Relaxed surfaces of Ca2Ti5O9 (P-1)

Miller indices refer to the conventional cell with roughly a = 5.3 Å, b = 11.7 Å, c = 6.2 Å, alpha = 97.6°, beta = 107.1°, gamma = 99.0°. A slab's termination, or an adsorbate's site, needn't be the most stable one. Unless it was free, the lattice is the bulk crystal's, which may come from another functional.

A (10-1) slab with H added as an adsorbate (Ca8HO36Ti20, net moment 1 μB), relaxed in r2SCAN+U with the first 19 atoms held:
65
Lattice="6.8614 0 0 -2.7757 11.4039 0 0 0 23.6136" pbc="T T F"
O 2.438 3.113 6.207
Ca 0.135 3.22 6.391
O 5.058 1.703 6.668
O 5.071 4.563 6.737
Ti 3.016 1.408 6.872
Ti 3.027 4.813 7.015
O 0.976 0.639 7.06
O 0.946 5.412 7.187
Ti 5.825 0.088 7.278
O 0.851 10.896 7.312
Ti -1.047 6.174 7.484
Ti -1.083 9.903 7.497
O 3.693 6.583 7.608
O -0.391 8.012 7.693
O 3.632 9.674 7.677
Ca 1.948 8.035 7.844
O 0.334 3.061 8.641
Ca 4.905 3.069 8.644
O 3.01 1.639 8.88
O 2.982 4.433 9.009
Ti 0.893 1.177 9.067
Ti 0.902 4.841 9.171
O 5.685 0.452 9.306
O -1.129 5.539 9.443
Ti 0.853 11.23 9.394
O -1.15 10.621 9.626
Ti 3.687 6.22 9.666
O 1.625 6.607 9.816
Ti 3.721 9.867 9.761
O 1.595 9.485 9.98
Ca -0.247 7.99 10.163
O 4.278 8.021 10.161
O 5.092 2.946 10.929
Ca 2.743 2.968 10.971
O 0.891 1.495 11.221
O 0.886 4.376 11.291
Ti 5.686 1.154 11.379
O 3.679 0.383 11.471
Ti 5.698 4.754 11.462
O 3.647 5.431 11.669
O 3.618 10.56 11.741
Ti -1.134 11.168 11.733
Ti 1.618 6.137 11.955
O -0.472 6.542 12.102
Ti 1.647 9.811 12.055
O -0.441 9.362 12.201
O 2.183 7.911 12.47
Ca 4.462 7.915 12.466
O 5.742 1.304 13.378
Ca 0.57 2.93 13.364
O 2.908 2.963 13.406
O 5.685 4.388 13.501
Ti 3.617 1.041 13.596
Ti 3.556 4.794 13.634
O 1.67 0.079 13.794
O 1.567 5.564 13.929
O 1.52 10.308 13.94
Ti -0.518 6.162 14.103
Ti -0.538 9.556 14.242
Ti 3.604 11.029 14.186
O 4.305 6.413 14.369
O 4.324 9.268 14.358
Ca 2.398 7.778 14.739
O 0.077 7.866 14.878
H 6.259 0.155 15.882

A (10-1) slab with H added as an adsorbate (Ca8HO36Ti20, net moment 1 μB), relaxed in r2SCAN+U with the first 19 atoms held:
65
Lattice="6.8614 0 0 -2.7757 11.4039 0 0 0 23.6136" pbc="T T F"
O 2.438 3.113 6.207
Ca 0.135 3.22 6.391
O 5.058 1.703 6.668
O 5.071 4.563 6.737
Ti 3.016 1.408 6.872
Ti 3.027 4.813 7.015
O 0.976 0.639 7.06
O 0.946 5.412 7.187
Ti 5.825 0.088 7.278
O 0.851 10.896 7.312
Ti -1.047 6.174 7.484
Ti -1.083 9.903 7.497
O 3.693 6.583 7.608
O -0.391 8.012 7.693
O 3.632 9.674 7.677
Ca 1.948 8.035 7.844
O 0.334 3.061 8.641
Ca 4.905 3.069 8.644
O 3.01 1.639 8.88
O 2.98 4.432 9.008
Ti 0.892 1.173 9.072
Ti 0.895 4.835 9.169
O 5.687 0.433 9.325
O -1.141 5.527 9.427
Ti 0.846 11.218 9.391
O -1.162 10.596 9.63
Ti 3.682 6.214 9.666
O 1.619 6.6 9.829
Ti 3.7 9.849 9.751
O 1.609 9.469 9.892
Ca -0.247 8.015 10.163
O 4.273 8.012 10.169
O 5.088 2.949 10.939
Ca 2.742 2.959 10.948
O 0.89 1.5 11.231
O 0.886 4.369 11.291
Ti 5.66 1.141 11.367
O 3.667 0.38 11.474
Ti 5.695 4.778 11.451
O 3.627 5.431 11.681
Ti -1.12 11.158 11.716
O 3.678 10.549 11.786
Ti 1.584 6.142 11.941
Ti 1.604 9.785 12.04
O -0.486 6.527 12.094
O -0.514 9.33 12.218
O 2.185 7.89 12.493
Ca 4.481 7.869 12.471
Ca 0.562 2.905 13.31
O 5.721 1.277 13.438
O 2.905 2.958 13.415
O 5.681 4.352 13.468
Ti 3.583 1.037 13.609
Ti 3.615 4.755 13.623
O 1.65 0.058 13.798
Ti 3.526 10.865 13.832
O 1.483 5.549 13.937
O 1.522 10.317 14.07
Ti -0.53 9.549 14.221
Ti -0.464 6.019 14.268
O 4.389 6.38 14.356
O 4.303 9.245 14.434
Ca 2.37 7.726 14.733
O 0.04 7.802 14.8
H -0.364 5.232 15.82

A (10-1) slab with H added as an adsorbate (Ca8HO36Ti20, net moment 1 μB), relaxed in r2SCAN+U with the first 19 atoms held:
65
Lattice="6.8614 0 0 -2.7757 11.4039 0 0 0 23.6136" pbc="T T F"
O 2.438 3.113 6.207
Ca 0.135 3.22 6.391
O 5.058 1.703 6.668
O 5.071 4.563 6.737
Ti 3.016 1.408 6.872
Ti 3.027 4.813 7.015
O 0.976 0.639 7.06
O 0.946 5.412 7.187
Ti 5.825 0.088 7.278
O 0.851 10.896 7.312
Ti -1.047 6.174 7.484
Ti -1.083 9.903 7.497
O 3.693 6.583 7.608
O -0.391 8.012 7.693
O 3.632 9.674 7.677
Ca 1.948 8.035 7.844
O 0.334 3.061 8.641
Ca 4.905 3.069 8.644
O 3.01 1.639 8.88
O 2.983 4.435 9.008
Ti 0.89 1.177 9.069
Ti 0.903 4.84 9.172
O 5.685 0.452 9.312
O -1.126 5.546 9.442
Ti 0.854 11.231 9.395
O -1.149 10.626 9.633
Ti 3.687 6.222 9.663
O 1.624 6.608 9.813
Ti 3.719 9.879 9.769
O 1.592 9.486 9.99
Ca -0.25 7.986 10.159
O 4.277 8.028 10.16
O 5.088 2.956 10.911
Ca 2.744 2.96 10.966
O 0.888 1.497 11.226
O 0.888 4.374 11.286
Ti 5.675 1.173 11.397
O 3.662 0.388 11.468
Ti 5.698 4.753 11.454
O 3.652 5.439 11.665
Ti -1.154 11.166 11.744
O 3.615 10.553 11.786
Ti 1.621 6.139 11.951
O -0.467 6.548 12.097
Ti 1.628 9.812 12.058
O -0.444 9.366 12.22
O 2.183 7.908 12.471
Ca 4.461 7.903 12.459
O 5.716 1.362 13.365
Ca 0.577 2.937 13.352
O 2.924 2.95 13.392
O 5.692 4.392 13.491
Ti 3.627 1.028 13.58
Ti 3.572 4.781 13.624
O 1.631 0.095 13.807
O 1.576 5.541 13.916
O 1.589 10.332 13.932
Ti -0.506 6.161 14.094
Ti 3.667 11.054 14.21
Ti -0.57 9.513 14.266
O 4.319 6.398 14.37
O 4.385 9.203 14.379
Ca 2.426 7.767 14.736
O 0.12 7.855 14.892
H 6.267 0.15 15.912

A (10-1) slab with H added as an adsorbate (Ca8HO36Ti20, net moment 1 μB), relaxed in r2SCAN+U with the first 19 atoms held:
65
Lattice="6.8614 0 0 -2.7757 11.4039 0 0 0 23.6136" pbc="T T F"
O 2.438 3.113 6.207
Ca 0.135 3.22 6.391
O 5.058 1.703 6.668
O 5.071 4.563 6.737
Ti 3.016 1.408 6.872
Ti 3.027 4.813 7.015
O 0.976 0.639 7.06
O 0.946 5.412 7.187
Ti 5.825 0.088 7.278
O 0.851 10.896 7.312
Ti -1.047 6.174 7.484
Ti -1.083 9.903 7.497
O 3.693 6.583 7.608
O -0.391 8.012 7.693
O 3.632 9.674 7.677
Ca 1.948 8.035 7.844
O 0.334 3.061 8.641
Ca 4.905 3.069 8.644
O 3.01 1.639 8.88
O 2.977 4.431 9.005
Ti 0.889 1.169 9.077
Ti 0.893 4.834 9.17
O 5.67 0.415 9.3
O -1.137 5.533 9.441
Ti 0.819 11.22 9.386
O -1.188 10.583 9.635
Ti 3.684 6.207 9.666
O 1.622 6.602 9.83
Ti 3.687 9.831 9.758
O 1.586 9.484 9.919
Ca -0.247 8.01 10.173
O 4.267 8.007 10.172
O 5.096 2.947 10.933
Ca 2.74 2.955 10.914
O 0.903 1.507 11.222
O 0.898 4.367 11.296
Ti 5.662 1.067 11.356
Ti 5.695 4.721 11.444
O 3.6 0.395 11.559
O 3.634 5.406 11.679
O 3.635 10.502 11.744
Ti -1.217 11.14 11.734
Ti 1.612 6.127 11.95
Ti 1.624 9.78 12.043
O -0.475 6.535 12.095
O -0.497 9.347 12.239
O 2.168 7.921 12.514
Ca 4.46 7.925 12.474
Ca 0.574 2.857 13.308
O 5.677 1.3 13.383
O 2.977 2.831 13.409
Ti 3.6 0.976 13.548
O 5.717 4.363 13.507
Ti 3.612 4.761 13.625
O 1.644 0.123 13.787
O 1.604 5.513 13.922
O 1.421 10.515 14.017
Ti -0.47 6.133 14.077
Ti 3.58 11.052 14.195
Ti -0.566 9.548 14.26
O 4.316 6.373 14.351
O 4.303 9.274 14.403
Ca 2.423 7.701 14.766
O 0.104 7.858 14.862
H 6.316 0.257 15.869

A (10-1) slab with H added as an adsorbate (Ca8HO36Ti20, net moment 1 μB), relaxed in r2SCAN+U with the first 19 atoms held:
65
Lattice="6.8614 0 0 -2.7757 11.4039 0 0 0 23.6136" pbc="T T F"
O 2.438 3.113 6.207
Ca 0.135 3.22 6.391
O 5.058 1.703 6.668
O 5.071 4.563 6.737
Ti 3.016 1.408 6.872
Ti 3.027 4.813 7.015
O 0.976 0.639 7.06
O 0.946 5.412 7.187
Ti 5.825 0.088 7.278
O 0.851 10.896 7.312
Ti -1.047 6.174 7.484
Ti -1.083 9.903 7.497
O 3.693 6.583 7.608
O -0.391 8.012 7.693
O 3.632 9.674 7.677
Ca 1.948 8.035 7.844
O 0.334 3.061 8.641
Ca 4.905 3.069 8.644
O 3.01 1.639 8.88
O 2.975 4.435 9.004
Ti 0.89 1.171 9.081
Ti 0.889 4.837 9.166
O 5.678 0.425 9.307
O -1.138 5.538 9.436
Ti 0.84 11.214 9.377
Ti 3.682 6.214 9.663
Ti 3.693 9.835 9.747
O -1.173 10.602 9.661
O 1.618 6.606 9.823
O 1.593 9.472 9.905
Ca -0.248 8.017 10.161
O 4.275 8.01 10.167
Ca 2.746 2.978 10.927
O 5.081 2.98 10.942
O 0.912 1.505 11.224
O 0.887 4.379 11.293
Ti 5.636 1.056 11.367
Ti 5.671 4.733 11.442
O 3.582 0.3 11.541
O 3.623 5.439 11.672
O 3.647 10.482 11.76
Ti -1.21 11.17 11.767
Ti 1.598 6.123 11.938
Ti 1.647 9.756 12.04
O -0.473 6.555 12.099
O -0.46 9.373 12.243
O 2.178 7.943 12.481
Ca 4.477 7.944 12.466
Ca 0.553 2.883 13.285
O 5.579 1.294 13.446
O 2.926 2.91 13.376
Ti 3.594 1.009 13.511
O 5.697 4.381 13.506
Ti 3.577 4.781 13.618
O 1.718 0.192 13.793
O 1.587 5.554 13.912
O 1.487 10.357 13.998
Ti -0.498 6.152 14.081
Ti 3.513 11.018 14.245
O 4.304 6.409 14.345
Ti -0.519 9.544 14.27
O 4.364 9.308 14.401
Ca 2.41 7.743 14.756
O 0.108 7.856 14.89
H 6.224 0.143 15.929

A (10-1) slab with H added as an adsorbate (Ca8HO36Ti20, net moment 1 μB), relaxed in r2SCAN+U with the first 19 atoms held:
65
Lattice="6.8614 0 0 -2.7757 11.4039 0 0 0 23.6136" pbc="T T F"
O 2.438 3.113 6.207
Ca 0.135 3.22 6.391
O 5.058 1.703 6.668
O 5.071 4.563 6.737
Ti 3.016 1.408 6.872
Ti 3.027 4.813 7.015
O 0.976 0.639 7.06
O 0.946 5.412 7.187
Ti 5.825 0.088 7.278
O 0.851 10.896 7.312
Ti -1.047 6.174 7.484
Ti -1.083 9.903 7.497
O 3.693 6.583 7.608
O -0.391 8.012 7.693
O 3.632 9.674 7.677
Ca 1.948 8.035 7.844
O 0.334 3.061 8.641
Ca 4.905 3.069 8.644
O 3.01 1.639 8.88
O 2.981 4.432 9.007
Ti 0.881 1.177 9.081
Ti 0.905 4.84 9.169
O 5.676 0.464 9.313
O -1.129 5.528 9.44
Ti 0.855 11.223 9.384
O -1.164 10.614 9.625
Ti 3.695 6.229 9.67
Ti 3.7 9.881 9.745
O 1.626 6.607 9.826
O 1.628 9.491 9.911
Ca -0.237 8.013 10.179
O 4.296 8.004 10.176
Ca 2.726 2.935 10.925
O 5.075 2.949 10.938
O 0.844 1.514 11.217
O 0.893 4.37 11.29
Ti 5.621 1.128 11.365
Ti 5.699 4.742 11.445
O 3.599 0.369 11.491
O 3.647 5.424 11.686
Ti -1.151 11.154 11.72
O 3.687 10.57 11.804
Ti 1.621 6.131 11.949
O -0.468 6.53 12.102
Ti 1.621 9.805 12.05
O -0.492 9.326 12.233
O 2.173 7.91 12.508
Ca 4.466 7.895 12.471
Ca 0.57 2.872 13.294
O 2.936 2.871 13.339
O 5.691 1.292 13.421
O 5.706 4.367 13.499
Ti 3.604 4.75 13.626
O 1.653 0.103 13.76
Ti 3.61 1.108 13.853
O 1.592 5.521 13.926
Ti 3.499 10.886 13.87
O 1.464 10.476 14.035
Ti -0.49 6.138 14.089
Ti -0.52 9.589 14.233
O 4.311 6.369 14.363
O 4.288 9.275 14.436
Ca 2.393 7.654 14.752
O 0.078 7.867 14.858
H 3.718 1.41 15.598

A (10-1) slab with H added as an adsorbate (Ca8HO36Ti20, net moment 1 μB), relaxed in r2SCAN+U with the first 19 atoms held:
65
Lattice="6.8614 0 0 -2.7757 11.4039 0 0 0 23.6136" pbc="T T F"
O 2.438 3.113 6.207
Ca 0.135 3.22 6.391
O 5.058 1.703 6.668
O 5.071 4.563 6.737
Ti 3.016 1.408 6.872
Ti 3.027 4.813 7.015
O 0.976 0.639 7.06
O 0.946 5.412 7.187
Ti 5.825 0.088 7.278
O 0.851 10.896 7.312
Ti -1.047 6.174 7.484
Ti -1.083 9.903 7.497
O 3.693 6.583 7.608
O -0.391 8.012 7.693
O 3.632 9.674 7.677
Ca 1.948 8.035 7.844
O 0.334 3.061 8.641
Ca 4.905 3.069 8.644
O 3.01 1.639 8.88
O 2.982 4.433 9.008
Ti 0.889 1.171 9.065
Ti 0.9 4.834 9.173
O 5.68 0.442 9.294
O -1.128 5.552 9.442
Ti 0.84 11.222 9.386
O -1.169 10.595 9.623
Ti 3.686 6.212 9.668
O 1.626 6.601 9.828
Ti 3.692 9.846 9.759
O 1.601 9.479 9.894
Ca -0.246 7.995 10.168
O 4.269 8.02 10.167
Ca 2.76 2.941 10.937
O 5.093 2.984 10.929
O 0.835 1.477 11.219
O 0.9 4.361 11.296
Ti 5.706 1.078 11.351
Ti 5.693 4.728 11.441
O 3.744 0.43 11.476
O 3.644 5.431 11.685
Ti -1.064 11.138 11.704
O 3.711 10.481 11.8
Ti 1.617 6.13 11.952
Ti 1.603 9.781 12.034
O -0.466 6.542 12.101
O -0.505 9.323 12.239
O 2.174 7.9 12.519
Ca 4.461 7.914 12.476
Ca 0.587 2.948 13.333
O 2.954 2.873 13.332
O 5.726 1.338 13.415
O 5.703 4.386 13.512
Ti 3.611 4.758 13.626
O 1.662 0.088 13.761
Ti 3.633 1.094 13.837
Ti 3.565 10.922 13.812
O 1.585 5.503 13.926
O 1.486 10.5 13.996
Ti -0.492 6.156 14.084
Ti -0.516 9.594 14.251
O 4.308 6.386 14.359
O 4.291 9.292 14.454
Ca 2.409 7.679 14.76
O 0.093 7.877 14.866
H 3.665 1.388 15.582

A (10-1) slab with H added as an adsorbate (Ca8HO36Ti20, net moment 1 μB), relaxed in r2SCAN+U with the first 19 atoms held:
65
Lattice="6.8614 0 0 -2.7757 11.4039 0 0 0 23.6136" pbc="T T F"
O 2.438 3.113 6.207
Ca 0.135 3.22 6.391
O 5.058 1.703 6.668
O 5.071 4.563 6.737
Ti 3.016 1.408 6.872
Ti 3.027 4.813 7.015
O 0.976 0.639 7.06
O 0.946 5.412 7.187
Ti 5.825 0.088 7.278
O 0.851 10.896 7.312
Ti -1.047 6.174 7.484
Ti -1.083 9.903 7.497
O 3.693 6.583 7.608
O -0.391 8.012 7.693
O 3.632 9.674 7.677
Ca 1.948 8.035 7.844
O 0.334 3.061 8.641
Ca 4.905 3.069 8.644
O 3.01 1.639 8.88
O 2.979 4.432 9.006
Ti 0.903 1.173 9.061
Ti 0.892 4.833 9.166
O 5.678 0.442 9.343
O -1.132 5.546 9.442
Ti 0.811 11.204 9.387
O -1.193 10.583 9.635
Ti 3.682 6.207 9.663
O 1.625 6.597 9.823
Ti 3.691 9.815 9.756
O 1.608 9.458 9.88
Ca -0.241 7.996 10.154
O 4.284 8.012 10.167
O 5.086 2.983 10.921
Ca 2.756 2.964 10.963
O 0.896 1.498 11.204
O 0.888 4.376 11.301
Ti 5.693 1.082 11.361
O 3.673 0.282 11.482
Ti 5.67 4.732 11.453
O 3.633 5.455 11.673
Ti -1.189 11.157 11.743
O 3.621 10.468 11.752
Ti 1.597 6.111 11.941
O -0.467 6.555 12.1
Ti 1.636 9.743 12.051
O -0.441 9.374 12.217
Ca 4.484 7.939 12.474
O 2.177 7.952 12.457
O 5.729 1.295 13.264
Ca 0.574 2.95 13.354
O 2.91 2.971 13.401
O 5.684 4.397 13.512
Ti 3.594 1.037 13.587
Ti 3.564 4.803 13.632
O 1.661 0.106 13.784
O 1.57 5.579 13.915
O 1.523 10.337 13.996
Ti -0.515 6.179 14.094
Ti 3.592 11.021 14.168
Ti -0.509 9.583 14.262
O 4.304 6.436 14.354
O 4.342 9.288 14.396
Ca 2.404 7.804 14.749
O 0.093 7.875 14.883
H 6.281 0.342 15.797
